Relaxed structures: Pna21 CdP2(100) on I-42d CuInS2(103)

4 cells of CdP2(100) on 2 of CuInS2(103), with [010] along [010]; the film is strained by +1.8% and −3.9% in the plane and +0.9% along its normal. The learned potential PET-MAD placed the film on the substrate, for up to three pairs of terminations. DFT then relaxed up to 6 Å on each side of the interface, with the rest of the substrate held and the rest of the film rigid, and the same atoms of each slab alone.

The interface (32 Cd, 32 Cu, 32 In, 64 P and 64 S atoms), relaxed in r2SCAN+rVV10:
224
Lattice="5.4971 0 0 0 19.8802 0 0 0 57.6" pbc="T T F"
S 1.48 9.697 7.149
S 4.228 19.637 7.149
Cu 2.813 1.105 7.934
S 1.555 6.146 7.922
Cu 0.065 11.045 7.934
S 4.303 16.087 7.922
Cu 0.409 8.055 8.269
Cu 3.158 17.995 8.269
In 0.388 4.387 8.951
In 3.136 14.327 8.951
In 5.398 0.118 9.246
S 1.416 2.138 9.15
In 2.65 10.058 9.246
S 4.165 12.078 9.15
S 4.122 8.059 9.652
S 1.374 17.999 9.652
Cu 2.554 6.288 9.958
Cu 5.303 16.228 9.958
S 3.955 4.421 10.49
S 1.206 14.361 10.49
Cu 2.846 2.458 10.955
Cu 0.097 12.398 10.955
S 4.157 0.634 11.375
S 1.408 10.574 11.375
In 5.477 8.569 11.657
In 2.728 18.509 11.657
S 1.538 6.65 12.025
S 4.286 16.59 12.025
In 0 4.74 12.44
In 2.748 14.681 12.44
S 1.374 2.693 12.735
S 4.123 12.633 12.735
Cu 0 0.91 13.208
Cu 2.748 10.85 13.208
S 3.963 8.935 13.591
S 1.215 18.875 13.591
Cu 2.748 7.02 13.975
Cu 0 16.96 13.975
S 4.123 5.238 14.448
S 1.374 15.178 14.448
In 2.748 3.19 14.743
In 0 13.13 14.743
S 4.282 1.275 15.126
S 1.534 11.215 15.126
In 0 9.3 15.51
In 2.748 19.241 15.51
S 1.374 7.253 15.805
S 4.123 17.193 15.805
Cu 0 5.47 16.277
Cu 2.748 15.41 16.277
S 1.215 3.555 16.661
S 3.963 13.495 16.661
Cu 0 1.64 17.045
Cu 2.748 11.58 17.045
S 4.123 9.798 17.518
S 1.374 19.738 17.518
In 2.748 7.75 17.812
In 0 17.69 17.812
S 4.282 5.835 18.196
S 1.534 15.775 18.196
In 2.748 3.92 18.58
In 0 13.86 18.58
S 4.123 1.873 18.875
S 1.374 11.813 18.875
Cu 2.748 0.09 19.347
Cu 0 10.03 19.347
S 1.215 8.115 19.731
S 3.963 18.055 19.731
Cu 0 6.2 20.115
Cu 2.748 16.14 20.115
S 1.374 4.418 20.588
S 4.123 14.358 20.588
In 0 2.37 20.882
In 2.748 12.31 20.882
S 1.534 0.455 21.266
S 4.282 10.395 21.266
In 2.748 8.48 21.65
In 0 18.42 21.65
S 4.123 6.433 21.945
S 1.374 16.373 21.945
Cu 2.748 4.65 22.417
Cu 0 14.59 22.417
S 3.963 2.735 22.801
S 1.215 12.675 22.801
Cu 2.748 0.82 23.185
Cu 0 10.76 23.185
S 1.374 8.978 23.658
S 4.123 18.918 23.658
In 0 6.93 23.952
In 2.748 16.87 23.952
S 1.534 5.015 24.336
S 4.282 14.955 24.336
In 0 3.1 24.72
In 2.748 13.04 24.72
S 1.374 1.053 25.014
S 4.123 10.993 25.014
Cu 2.748 9.21 25.487
Cu 0 19.15 25.487
S 1.197 17.24 25.822
S 3.96 7.286 25.91
Cu 0.041 15.321 26.221
Cu 2.65 5.414 26.355
S 4.098 3.643 26.712
S 1.368 13.514 26.686
In 2.77 1.565 27.01
In 5.482 11.484 27.045
S 4.184 19.453 27.307
S 1.515 9.554 27.39
In 2.643 17.538 27.826
In 5.461 7.653 27.868
S 4.173 15.604 27.996
S 1.34 5.638 28.288
Cu 2.902 13.773 28.364
Cu 5.389 3.869 28.61
S 1.123 1.928 28.812
S 4.03 11.884 29.025
Cu 0.076 19.759 29.06
Cu 2.732 9.981 29.277
S 1.306 18.019 29.804
S 4.028 8.125 29.872
S 1.54 14.288 30.119
In 5.213 16.076 30.289
S 3.925 4.062 30.419
In 2.545 6.168 30.468
In 2.523 1.814 30.837
In 0.305 12.29 30.799
S 4.44 0.391 30.963
S 1.573 10.273 31.161
Cd 3.149 15.13 32
Cd 5.028 8.956 32.192
P 1.364 7.084 32.728
Cd 4.816 18.57 32.731
Cd 4.846 3.902 32.75
P 1.237 2.181 33.031
P 1.269 16.794 33.013
P 0.56 12.677 33.413
P 2.886 8.248 33.82
P 2.694 13.095 33.829
P 2.78 17.86 34.148
P 2.821 3.138 34.168
P 0.429 5.722 34.167
P 0.111 10.658 34.242
P 0.402 0.539 34.257
P 0.293 15.249 34.286
P 1.736 9.596 35.204
P 1.94 4.738 35.38
P 1.992 14.465 35.405
P 1.972 19.485 35.384
Cd 3.817 6.548 35.543
Cd 3.858 1.321 35.657
Cd 3.591 11.304 35.678
Cd 3.834 16.156 35.724
Cd 1.038 3.85 37.59
Cd 1.038 8.82 37.59
Cd 1.038 13.79 37.59
Cd 1.038 18.76 37.59
P 4.635 2.125 37.922
P 4.635 7.095 37.922
P 4.635 12.065 37.922
P 4.635 17.035 37.922
P 3.077 3.115 39.042
P 3.077 8.085 39.042
P 3.077 13.055 39.042
P 3.077 18.025 39.042
P 0.076 0.626 39.215
P 0.076 5.596 39.215
P 0.076 10.566 39.215
P 0.076 15.536 39.215
P 4.027 4.612 40.339
P 4.027 9.582 40.339
P 4.027 14.553 40.339
P 4.027 19.523 40.339
Cd 2.123 1.35 40.658
Cd 2.123 6.32 40.658
Cd 2.123 11.29 40.658
Cd 2.123 16.26 40.658
Cd 4.87 3.834 42.604
Cd 4.87 8.804 42.604
Cd 4.87 13.774 42.604
Cd 4.87 18.744 42.604
P 1.274 2.125 42.923
P 1.274 7.095 42.923
P 1.274 12.065 42.923
P 1.274 17.035 42.923
P 2.821 3.113 44.045
P 2.821 8.083 44.045
P 2.821 13.053 44.045
P 2.821 18.023 44.045
P 0.33 0.628 44.223
P 0.33 5.598 44.223
P 0.33 10.568 44.223
P 0.33 15.538 44.223
P 1.892 4.613 45.342
P 1.892 9.583 45.342
P 1.892 14.553 45.342
P 1.892 19.523 45.342
Cd 3.791 1.371 45.669
Cd 3.791 6.341 45.669
Cd 3.791 11.311 45.669
Cd 3.791 16.281 45.669
Cd 1.021 3.843 47.578
Cd 1.021 8.813 47.578
Cd 1.021 13.783 47.578
Cd 1.021 18.753 47.578
P 4.665 2.114 47.911
P 4.665 7.084 47.911
P 4.665 12.054 47.911
P 4.665 17.024 47.911
P 3.126 3.193 48.973
P 3.126 8.163 48.973
P 3.126 13.133 48.973
P 3.126 18.103 48.973
P 0.008 0.577 49.246
P 0.008 5.547 49.246
P 0.008 10.517 49.246
P 0.008 15.488 49.246
Cd 2.239 1.173 50.197
Cd 2.239 6.143 50.197
Cd 2.239 11.113 50.197
Cd 2.239 16.083 50.197
P 4.12 4.448 50.502
P 4.12 9.418 50.502
P 4.12 14.388 50.502
P 4.12 19.358 50.502

The strained slab of Pna21 CdP2(100) alone (32 Cd and 64 P atoms), relaxed in r2SCAN+rVV10:
96
Lattice="5.4971 0 0 0 19.8802 0 0 0 32" pbc="T T F"
P 1.367 2.001 7.103
P 1.367 6.971 7.103
P 1.367 11.941 7.103
P 1.367 16.911 7.102
Cd 4.975 3.675 7.397
Cd 4.975 8.645 7.397
Cd 4.976 13.615 7.397
Cd 4.976 18.585 7.397
P 2.744 3.101 8.371
P 2.744 8.071 8.371
P 2.745 13.041 8.371
P 2.745 18.011 8.371
P 0.358 0.738 8.62
P 0.358 5.708 8.62
P 0.358 10.678 8.62
P 0.359 15.648 8.62
P 1.885 4.631 9.706
P 1.885 9.601 9.706
P 1.885 14.571 9.706
P 1.885 19.541 9.706
Cd 3.753 1.394 10.032
Cd 3.752 6.364 10.032
Cd 3.753 11.334 10.032
Cd 3.753 16.304 10.032
Cd 1.018 3.881 11.96
Cd 1.018 8.851 11.96
Cd 1.018 13.821 11.96
Cd 1.018 18.791 11.96
P 4.614 2.157 12.293
P 4.614 7.127 12.293
P 4.614 12.097 12.293
P 4.614 17.067 12.293
P 3.056 3.147 13.412
P 3.056 8.117 13.412
P 3.056 13.087 13.412
P 3.056 18.057 13.412
P 0.056 0.657 13.585
P 0.056 5.627 13.585
P 0.056 10.597 13.585
P 0.056 15.567 13.585
P 4.007 4.644 14.709
P 4.007 9.614 14.709
P 4.007 14.584 14.709
P 4.007 19.554 14.709
Cd 2.102 1.381 15.029
Cd 2.102 6.351 15.029
Cd 2.102 11.322 15.029
Cd 2.102 16.291 15.029
Cd 4.849 3.866 16.974
Cd 4.849 8.836 16.974
Cd 4.849 13.806 16.974
Cd 4.849 18.776 16.974
P 1.254 2.156 17.294
P 1.254 7.126 17.294
P 1.254 12.096 17.294
P 1.254 17.066 17.294
P 2.8 3.144 18.415
P 2.8 8.114 18.415
P 2.8 13.084 18.415
P 2.8 18.054 18.415
P 0.309 0.66 18.594
P 0.309 5.63 18.594
P 0.309 10.6 18.594
P 0.309 15.57 18.594
P 1.872 4.644 19.712
P 1.872 9.614 19.712
P 1.872 14.584 19.712
P 1.872 19.554 19.712
Cd 3.77 1.402 20.039
Cd 3.77 6.372 20.039
Cd 3.77 11.342 20.039
Cd 3.77 16.312 20.039
Cd 1 3.875 21.949
Cd 1 8.845 21.949
Cd 1 13.815 21.949
Cd 1 18.785 21.949
P 4.645 2.146 22.282
P 4.645 7.116 22.282
P 4.645 12.086 22.282
P 4.645 17.056 22.282
P 3.106 3.225 23.343
P 3.106 8.195 23.343
P 3.106 13.165 23.343
P 3.106 18.135 23.343
P 5.484 0.609 23.616
P 5.484 5.579 23.616
P 5.484 10.549 23.616
P 5.484 15.519 23.616
Cd 2.219 1.204 24.568
Cd 2.219 6.174 24.568
Cd 2.219 11.144 24.568
Cd 2.219 16.114 24.568
P 4.099 4.479 24.872
P 4.099 9.449 24.872
P 4.099 14.419 24.872
P 4.099 19.389 24.872

The interface (32 Cd, 32 Cu, 32 In, 64 P and 64 S atoms), relaxed in r2SCAN+rVV10:
224
Lattice="5.4971 0 0 0 19.8802 0 0 0 57.6" pbc="T T F"
S 1.615 1.602 7.019
S 4.363 11.542 7.019
S 4.259 7.577 7.833
S 1.511 17.517 7.833
In 3.168 9.812 7.969
In 0.419 19.752 7.969
S 4.051 3.594 8.721
S 1.302 13.534 8.721
In 3.095 5.795 8.949
In 0.346 15.735 8.949
Cu 2.523 1.773 9.045
Cu 5.271 11.713 9.045
S 1.226 9.82 9.523
S 3.974 19.76 9.523
Cu 5.376 7.92 9.816
Cu 2.628 17.86 9.816
S 1.232 6.123 10.475
S 3.981 16.063 10.475
In 5.492 3.933 10.676
In 2.744 13.873 10.676
S 1.545 2.067 11.113
S 4.294 12.007 11.113
In 5.454 0.182 11.486
In 2.705 10.123 11.486
S 4.119 8.098 11.762
S 1.37 18.038 11.762
Cu 2.752 6.288 12.213
Cu 0.004 16.229 12.213
S 3.963 4.375 12.633
S 1.215 14.316 12.633
Cu 2.748 2.46 13.017
Cu 0 12.4 13.017
S 4.123 0.678 13.489
S 1.374 10.618 13.489
In 0 8.57 13.784
In 2.748 18.511 13.784
S 1.534 6.655 14.168
S 4.282 16.595 14.168
In 0 4.74 14.552
In 2.748 14.681 14.552
S 1.374 2.693 14.846
S 4.123 12.633 14.846
Cu 0 0.91 15.319
Cu 2.748 10.85 15.319
S 3.963 8.935 15.703
S 1.215 18.875 15.703
Cu 2.748 7.02 16.087
Cu 0 16.96 16.087
S 4.123 5.238 16.559
S 1.374 15.178 16.559
In 2.748 3.19 16.854
In 0 13.13 16.854
S 4.282 1.275 17.238
S 1.534 11.215 17.238
In 0 9.3 17.621
In 2.748 19.241 17.621
S 1.374 7.253 17.916
S 4.123 17.193 17.916
Cu 0 5.47 18.389
Cu 2.748 15.41 18.389
S 1.215 3.555 18.773
S 3.963 13.495 18.773
Cu 0 1.64 19.156
Cu 2.748 11.58 19.156
S 4.123 9.798 19.629
S 1.374 19.738 19.629
In 2.748 7.75 19.924
In 0 17.69 19.924
S 4.282 5.835 20.308
S 1.534 15.775 20.308
In 2.748 3.92 20.691
In 0 13.86 20.691
S 4.123 1.873 20.986
S 1.374 11.813 20.986
Cu 2.748 0.09 21.459
Cu 0 10.03 21.459
S 1.215 8.115 21.843
S 3.963 18.055 21.843
Cu 0 6.2 22.226
Cu 2.748 16.14 22.226
S 1.374 4.418 22.699
S 4.123 14.358 22.699
In 0 2.37 22.994
In 2.748 12.31 22.994
S 1.534 0.455 23.378
S 4.282 10.395 23.378
In 2.748 8.48 23.761
In 0 18.42 23.761
S 4.123 6.433 24.056
S 1.374 16.373 24.056
Cu 2.748 4.65 24.529
Cu 0 14.59 24.529
S 3.963 2.735 24.913
S 1.215 12.675 24.913
Cu 2.748 0.82 25.296
Cu 0 10.76 25.296
S 1.374 8.978 25.769
S 4.123 18.918 25.769
In 0 6.944 26.08
In 2.703 16.878 26.127
S 1.587 5.045 26.43
S 4.192 14.932 26.459
In 0.091 3.114 26.771
In 2.572 13.082 26.973
S 1.436 1.045 27.129
S 4.003 11.038 27.057
Cu 0.066 19.12 27.509
Cu 2.803 9.168 27.594
S 3.998 7.29 27.996
S 1.125 17.183 28.022
Cu 2.842 5.347 28.323
Cu 5.192 15.394 28.523
S 4.39 3.661 28.83
In 3.065 1.609 28.931
S 1.063 13.565 28.928
S 1.196 9.429 29.233
In 5.229 11.45 29.189
S 4.418 19.451 29.478
In 2.407 17.877 30.136
In 5.416 7.425 30.187
S 2.002 5.957 30.296
S 3.681 15.707 30.259
S 3.45 11.848 30.858
Cu 2.316 13.901 30.935
Cu 1.44 4.013 31.046
Cu 0.554 19.828 30.981
S 1.922 1.864 31.076
Cu 2.052 10.059 31.167
Cd 4.016 6.571 32.51
Cd 4.581 16.032 32.579
Cd 4.018 1.317 32.714
P 1.054 14.388 32.803
P 0.481 4.641 32.962
P 0.966 9.664 33.084
Cd 4.476 11.283 33.058
P 0.624 19.395 33.114
P 2.144 5.552 34.045
P 2.409 15.569 34.02
P 2.166 0.48 34.291
P 5.165 3.077 34.259
P 5.316 8.181 34.275
P 0.021 13.176 34.344
P 5.215 17.849 34.31
P 2.382 10.612 34.405
P 1.221 2.106 35.433
P 1.251 7.039 35.405
P 1.32 16.863 35.407
P 1.473 12.192 35.601
Cd 3.135 3.844 35.743
Cd 3.4 13.895 35.677
Cd 3.223 8.684 35.812
Cd 3.161 18.581 35.848
Cd 0.481 1.293 37.709
Cd 0.481 6.263 37.709
Cd 0.481 11.233 37.709
Cd 0.481 16.203 37.709
P 4.078 4.538 38.042
P 4.078 9.508 38.042
P 4.078 14.478 38.042
P 4.078 19.448 38.042
P 2.52 0.558 39.162
P 2.52 5.528 39.162
P 2.52 10.498 39.162
P 2.52 15.468 39.162
P 5.016 3.038 39.334
P 5.016 8.008 39.334
P 5.016 12.979 39.334
P 5.016 17.949 39.334
P 3.47 2.055 40.459
P 3.47 7.025 40.459
P 3.47 11.995 40.459
P 3.47 16.965 40.459
Cd 1.566 3.763 40.778
Cd 1.566 8.733 40.778
Cd 1.566 13.703 40.778
Cd 1.566 18.673 40.778
Cd 4.313 1.277 42.724
Cd 4.313 6.247 42.724
Cd 4.313 11.217 42.724
Cd 4.313 16.187 42.724
P 0.717 4.537 43.043
P 0.717 9.508 43.043
P 0.717 14.477 43.043
P 0.717 19.448 43.043
P 2.264 0.555 44.165
P 2.264 5.525 44.165
P 2.264 10.496 44.165
P 2.264 15.466 44.165
P 5.27 3.041 44.343
P 5.27 8.011 44.343
P 5.27 12.981 44.343
P 5.27 17.951 44.343
P 1.335 2.055 45.462
P 1.335 7.025 45.462
P 1.335 11.995 45.462
P 1.335 16.965 45.462
Cd 3.234 3.784 45.788
Cd 3.234 8.754 45.788
Cd 3.234 13.724 45.788
Cd 3.234 18.694 45.788
Cd 0.464 1.286 47.698
Cd 0.464 6.256 47.698
Cd 0.464 11.226 47.698
Cd 0.464 16.196 47.698
P 4.108 4.527 48.031
P 4.108 9.497 48.031
P 4.108 14.467 48.031
P 4.108 19.437 48.031
P 2.569 0.636 49.092
P 2.569 5.606 49.092
P 2.569 10.576 49.092
P 2.569 15.546 49.092
P 4.948 2.99 49.365
P 4.948 7.96 49.365
P 4.948 12.93 49.365
P 4.948 17.9 49.365
Cd 1.682 3.586 50.317
Cd 1.682 8.556 50.317
Cd 1.682 13.526 50.317
Cd 1.682 18.496 50.317
P 3.563 1.891 50.621
P 3.563 6.86 50.621
P 3.563 11.831 50.621
P 3.563 16.801 50.621
